Relaxed surfaces of Ta13Ti3Hg4 (Pmm2)

Miller indices refer to the conventional cell with roughly a = 6.6 Å, b = 3.3 Å, c = 16.7 Å. A slab's termination, or an adsorbate's site, needn't be the most stable one. Unless it was free, the lattice is the bulk crystal's, which may come from another functional.

A (001) slab (4 Hg, 13 Ta and 3 Ti atoms), relaxed in RPBE with the first 14 atoms held:
20
Lattice="3.3526 0 0 0 6.6614 0 0 0 30.0163" pbc="T T F"
Hg 1.676 1.644 6.143
Hg 1.676 5.018 6.143
Ti 0 0 8.004
Ta 0 3.331 8.09
Ta 1.676 1.654 9.607
Ta 1.676 5.008 9.607
Ta 0 0 11.257
Ta 0 3.331 11.251
Ta 1.676 1.669 12.958
Ta 1.676 4.993 12.958
Ta 0 0 14.627
Ta 0 3.331 14.619
Ta 1.676 1.665 16.315
Ta 1.676 4.996 16.315
Ta 0 0 17.941
Ta 0 3.331 17.941
Ti 1.676 1.667 19.526
Ti 1.676 4.994 19.526
Hg 0 0 21.38
Hg 0 3.331 21.383

A (001) slab with H added as an adsorbate (1 H, 8 Hg, 26 Ta and 6 Ti atoms), relaxed in RPBE with the first 32 atoms held:
41
Lattice="-6.7052 0 0 -3.3526 -6.6614 0 0 0 30.0163" pbc="T T F"
Hg -6.705 -3.331 6.122
Hg -3.353 -3.331 6.122
Hg -3.353 0 6.126
Hg 0 0 6.126
Ti -8.381 -4.994 7.98
Ti -5.029 -4.994 7.98
Ti -5.029 -1.667 7.98
Ti -1.676 -1.667 7.98
Ta -6.705 -3.331 9.562
Ta -3.353 -3.331 9.562
Ta -3.353 0 9.559
Ta 0 0 9.559
Ta -8.381 -4.996 11.201
Ta -5.029 -4.996 11.201
Ta -5.029 -1.665 11.201
Ta -1.676 -1.665 11.201
Ta -6.705 -3.331 12.897
Ta -3.353 -3.331 12.897
Ta -3.353 0 12.889
Ta 0 0 12.889
Ta -8.381 -4.993 14.558
Ta -5.029 -4.993 14.558
Ta -5.029 -1.669 14.558
Ta -1.676 -1.669 14.558
Ta -6.705 -3.331 16.265
Ta -3.353 -3.331 16.265
Ta -3.353 0 16.259
Ta 0 0 16.259
Ta -8.381 -5.008 17.909
Ta -5.029 -5.008 17.909
Ta -5.029 -1.654 17.909
Ta -1.676 -1.654 17.909
Ta -6.913 -3.331 19.532
Ta -3.144 -3.331 19.532
Ti -3.353 0 19.499
Ti 0 0 19.499
H -1.676 -3.331 20.799
Hg -5.029 -4.848 21.282
Hg -5.029 -1.813 21.282
Hg -8.381 -5.474 21.634
Hg -1.676 -1.187 21.634

A (001) slab with H added as an adsorbate (1 H, 8 Hg, 26 Ta and 6 Ti atoms), relaxed in RPBE with the first 32 atoms held:
41
Lattice="-6.7052 0 0 -3.3526 -6.6614 0 0 0 30.0163" pbc="T T F"
Hg -6.705 -3.331 6.122
Hg -3.353 -3.331 6.122
Hg -3.353 0 6.126
Hg 0 0 6.126
Ti -8.381 -4.994 7.98
Ti -5.029 -4.994 7.98
Ti -5.029 -1.667 7.98
Ti -1.676 -1.667 7.98
Ta -6.705 -3.331 9.562
Ta -3.353 -3.331 9.562
Ta -3.353 0 9.559
Ta 0 0 9.559
Ta -8.381 -4.996 11.201
Ta -5.029 -4.996 11.201
Ta -5.029 -1.665 11.201
Ta -1.676 -1.665 11.201
Ta -6.705 -3.331 12.897
Ta -3.353 -3.331 12.897
Ta -3.353 0 12.889
Ta 0 0 12.889
Ta -8.381 -4.993 14.558
Ta -5.029 -4.993 14.558
Ta -5.029 -1.669 14.558
Ta -1.676 -1.669 14.558
Ta -6.705 -3.331 16.265
Ta -3.353 -3.331 16.265
Ta -3.353 0 16.259
Ta 0 0 16.259
Ta -8.381 -5.008 17.909
Ta -5.029 -5.008 17.909
Ta -5.029 -1.654 17.909
Ta -1.676 -1.654 17.909
Ta -6.706 -3.331 19.408
Ta -3.352 -3.33 19.408
Ti -3.152 -0.001 19.603
Ti -0.201 -0.001 19.603
H -1.677 0 20.792
Hg -8.382 -5.157 21.3
Hg -5.029 -1.505 21.301
Hg -5.029 -4.594 21.582
Hg -1.675 -2.068 21.583

A (001) slab with H added as an adsorbate (1 H, 8 Hg, 26 Ta and 6 Ti atoms), relaxed in RPBE with the first 28 atoms held:
41
Lattice="-6.7052 0 0 -3.3526 -6.6614 0 0 0 30.0163" pbc="T T F"
Hg -8.381 -5.018 6.143
Hg -5.029 -5.018 6.143
Hg -5.029 -1.644 6.143
Hg -1.676 -1.644 6.143
Ti -3.353 0 8.004
Ti 0 0 8.004
Ta -6.705 -3.331 8.09
Ta -3.353 -3.331 8.09
Ta -8.381 -5.008 9.607
Ta -5.029 -5.008 9.607
Ta -5.029 -1.654 9.607
Ta -1.676 -1.654 9.607
Ta -6.705 -3.331 11.251
Ta -3.353 -3.331 11.251
Ta -3.353 0 11.257
Ta 0 0 11.257
Ta -8.381 -4.993 12.958
Ta -5.029 -4.993 12.958
Ta -5.029 -1.669 12.958
Ta -1.676 -1.669 12.958
Ta -6.705 -3.331 14.619
Ta -3.353 -3.331 14.619
Ta -3.353 0 14.627
Ta 0 0 14.627
Ta -8.381 -4.996 16.315
Ta -5.029 -4.996 16.315
Ta -5.029 -1.665 16.315
Ta -1.676 -1.665 16.315
Ta -3.353 -6.622 17.912
Ta -6.705 -3.368 17.911
Ta -3.353 -3.299 17.966
Ta -3.353 -0.033 17.966
Ti -8.379 -4.994 19.494
Ti -5.031 -4.994 19.494
Ti -5.241 -1.667 19.592
Ti -1.464 -1.667 19.592
H -6.705 -1.662 20.801
Hg -3.353 -3.185 21.304
Hg -3.353 -0.147 21.302
Hg -3.353 -6.264 21.575
Hg -6.705 -3.729 21.58

A (001) slab with H added as an adsorbate (1 H, 8 Hg, 26 Ta and 6 Ti atoms), relaxed in RPBE with the first 32 atoms held:
41
Lattice="-6.7052 0 0 -3.3526 -6.6614 0 0 0 30.0163" pbc="T T F"
Hg -6.705 -3.331 6.122
Hg -3.353 -3.331 6.122
Hg -3.353 0 6.126
Hg 0 0 6.126
Ti -8.381 -4.994 7.98
Ti -5.029 -4.994 7.98
Ti -5.029 -1.667 7.98
Ti -1.676 -1.667 7.98
Ta -6.705 -3.331 9.562
Ta -3.353 -3.331 9.562
Ta -3.353 0 9.559
Ta 0 0 9.559
Ta -8.381 -4.996 11.201
Ta -5.029 -4.996 11.201
Ta -5.029 -1.665 11.201
Ta -1.676 -1.665 11.201
Ta -6.705 -3.331 12.897
Ta -3.353 -3.331 12.897
Ta -3.353 0 12.889
Ta 0 0 12.889
Ta -8.381 -4.993 14.558
Ta -5.029 -4.993 14.558
Ta -5.029 -1.669 14.558
Ta -1.676 -1.669 14.558
Ta -6.705 -3.331 16.265
Ta -3.353 -3.331 16.265
Ta -3.353 0 16.259
Ta 0 0 16.259
Ta -8.381 -5.008 17.909
Ta -5.029 -5.008 17.909
Ta -5.029 -1.654 17.909
Ta -1.676 -1.654 17.909
Ta -6.705 -3.412 19.391
Ti -6.705 -6.576 19.455
Ti -3.353 -6.566 19.518
Ta -3.353 -3.406 19.556
Hg -5.147 -1.597 21.233
Hg -1.558 -1.597 21.233
Hg -8.325 -5.106 21.436
Hg -5.086 -5.106 21.436
H -3.353 -2.758 21.475

A (001) slab with OH added as an adsorbate (1 H, 8 Hg, 1 O, 26 Ta and 6 Ti atoms), relaxed in RPBE with the first 28 atoms held:
42
Lattice="-6.7052 0 0 -3.3526 -6.6614 0 0 0 30.0163" pbc="T T F"
Hg -8.381 -5.018 6.143
Hg -5.029 -5.018 6.143
Hg -5.029 -1.644 6.143
Hg -1.676 -1.644 6.143
Ti -3.353 0 8.004
Ti 0 0 8.004
Ta -6.705 -3.331 8.09
Ta -3.353 -3.331 8.09
Ta -8.381 -5.008 9.607
Ta -5.029 -5.008 9.607
Ta -5.029 -1.654 9.607
Ta -1.676 -1.654 9.607
Ta -6.705 -3.331 11.251
Ta -3.353 -3.331 11.251
Ta -3.353 0 11.257
Ta 0 0 11.257
Ta -8.381 -4.993 12.958
Ta -5.029 -4.993 12.958
Ta -5.029 -1.669 12.958
Ta -1.676 -1.669 12.958
Ta -6.705 -3.331 14.619
Ta -3.353 -3.331 14.619
Ta -3.353 0 14.627
Ta 0 0 14.627
Ta -8.381 -4.996 16.315
Ta -5.029 -4.996 16.315
Ta -5.029 -1.665 16.315
Ta -1.676 -1.665 16.315
Ta -6.704 0 17.911
Ta -3.354 -0.001 17.902
Ta -6.7 -3.333 17.975
Ta -3.35 -3.326 17.976
Ti -8.382 -5.049 19.467
Ti -5.031 -1.607 19.475
Ti -5.011 -5.2 19.631
Ti -1.657 -1.464 19.63
O -1.724 -0.002 21.066
Hg -6.692 -3.343 21.335
Hg -3.341 -3.322 21.333
H -2.548 -0.003 21.59
Hg -8.673 -6.658 21.926
Hg -9.575 -5.951 25.056

A (001) slab with OH added as an adsorbate (1 H, 8 Hg, 1 O, 26 Ta and 6 Ti atoms), relaxed in RPBE with the first 28 atoms held:
42
Lattice="-6.7052 0 0 -3.3526 -6.6614 0 0 0 30.0163" pbc="T T F"
Hg -8.381 -5.018 6.143
Hg -5.029 -5.018 6.143
Hg -5.029 -1.644 6.143
Hg -1.676 -1.644 6.143
Ti -3.353 0 8.004
Ti 0 0 8.004
Ta -6.705 -3.331 8.09
Ta -3.353 -3.331 8.09
Ta -8.381 -5.008 9.607
Ta -5.029 -5.008 9.607
Ta -5.029 -1.654 9.607
Ta -1.676 -1.654 9.607
Ta -6.705 -3.331 11.251
Ta -3.353 -3.331 11.251
Ta -3.353 0 11.257
Ta 0 0 11.257
Ta -8.381 -4.993 12.958
Ta -5.029 -4.993 12.958
Ta -5.029 -1.669 12.958
Ta -1.676 -1.669 12.958
Ta -6.705 -3.331 14.619
Ta -3.353 -3.331 14.619
Ta -3.353 0 14.627
Ta 0 0 14.627
Ta -8.381 -4.996 16.315
Ta -5.029 -4.996 16.315
Ta -5.029 -1.665 16.315
Ta -1.676 -1.665 16.315
Ta -6.707 -6.633 17.929
Ta -3.354 -3.359 17.931
Ta -6.702 -3.321 17.961
Ta -6.702 -0.011 17.959
Ti -8.375 -4.993 19.538
Ti -5.023 -5.001 19.538
Ti -4.94 -1.665 19.493
Ti -1.763 -1.665 19.472
Hg -3.352 -6.541 21.395
Hg -6.704 -3.452 21.394
Hg -3.336 -3.305 21.402
Hg -3.337 -0.028 21.404
O -6.744 -1.666 22.92
H -5.881 -1.666 23.372

A (001) slab with OH added as an adsorbate (1 H, 8 Hg, 1 O, 26 Ta and 6 Ti atoms), relaxed in RPBE with the first 32 atoms held:
42
Lattice="-6.7052 0 0 -3.3526 -6.6614 0 0 0 30.0163" pbc="T T F"
Hg -6.705 -3.331 6.122
Hg -3.353 -3.331 6.122
Hg -3.353 0 6.126
Hg 0 0 6.126
Ti -8.381 -4.994 7.98
Ti -5.029 -4.994 7.98
Ti -5.029 -1.667 7.98
Ti -1.676 -1.667 7.98
Ta -6.705 -3.331 9.562
Ta -3.353 -3.331 9.562
Ta -3.353 0 9.559
Ta 0 0 9.559
Ta -8.381 -4.996 11.201
Ta -5.029 -4.996 11.201
Ta -5.029 -1.665 11.201
Ta -1.676 -1.665 11.201
Ta -6.705 -3.331 12.897
Ta -3.353 -3.331 12.897
Ta -3.353 0 12.889
Ta 0 0 12.889
Ta -8.381 -4.993 14.558
Ta -5.029 -4.993 14.558
Ta -5.029 -1.669 14.558
Ta -1.676 -1.669 14.558
Ta -6.705 -3.331 16.265
Ta -3.353 -3.331 16.265
Ta -3.353 0 16.259
Ta 0 0 16.259
Ta -8.381 -5.008 17.909
Ta -5.029 -5.008 17.909
Ta -5.029 -1.654 17.909
Ta -1.676 -1.654 17.909
Ta -6.704 -3.342 19.379
Ta -3.351 -3.32 19.379
Ti -3.413 0 19.438
Ti -6.611 0 19.665
Hg -5.345 -5.166 21.381
Hg -1.992 -1.495 21.381
O -5.957 0 21.589
Hg -8.228 -4.369 21.674
Hg -4.876 -2.293 21.674
H -6.604 0 22.315

A (001) slab (8 Hg, 26 Ta and 6 Ti atoms), relaxed in RPBE with the first 32 atoms held:
40
Lattice="-6.7052 0 0 -3.3526 -6.6614 0 0 0 30.0163" pbc="T T F"
Hg -6.705 -3.331 6.122
Hg -3.353 -3.331 6.122
Hg -3.353 0 6.126
Hg 0 0 6.126
Ti -8.381 -4.994 7.98
Ti -5.029 -4.994 7.98
Ti -5.029 -1.667 7.98
Ti -1.676 -1.667 7.98
Ta -6.705 -3.331 9.562
Ta -3.353 -3.331 9.562
Ta -3.353 0 9.559
Ta 0 0 9.559
Ta -8.381 -4.996 11.201
Ta -5.029 -4.996 11.201
Ta -5.029 -1.665 11.201
Ta -1.676 -1.665 11.201
Ta -6.705 -3.331 12.897
Ta -3.353 -3.331 12.897
Ta -3.353 0 12.889
Ta 0 0 12.889
Ta -8.381 -4.993 14.558
Ta -5.029 -4.993 14.558
Ta -5.029 -1.669 14.558
Ta -1.676 -1.669 14.558
Ta -6.705 -3.331 16.265
Ta -3.353 -3.331 16.265
Ta -3.353 0 16.259
Ta 0 0 16.259
Ta -8.381 -5.008 17.909
Ta -5.029 -5.008 17.909
Ta -5.029 -1.654 17.909
Ta -1.676 -1.654 17.909
Ta -6.705 -3.33 19.427
Ta -3.353 -3.332 19.427
Ti -6.699 0 19.512
Ti -3.363 0 19.512
Hg -8.383 -5.011 21.386
Hg -5.033 -5.029 21.374
Hg -5.031 -1.651 21.386
Hg -1.681 -1.633 21.374
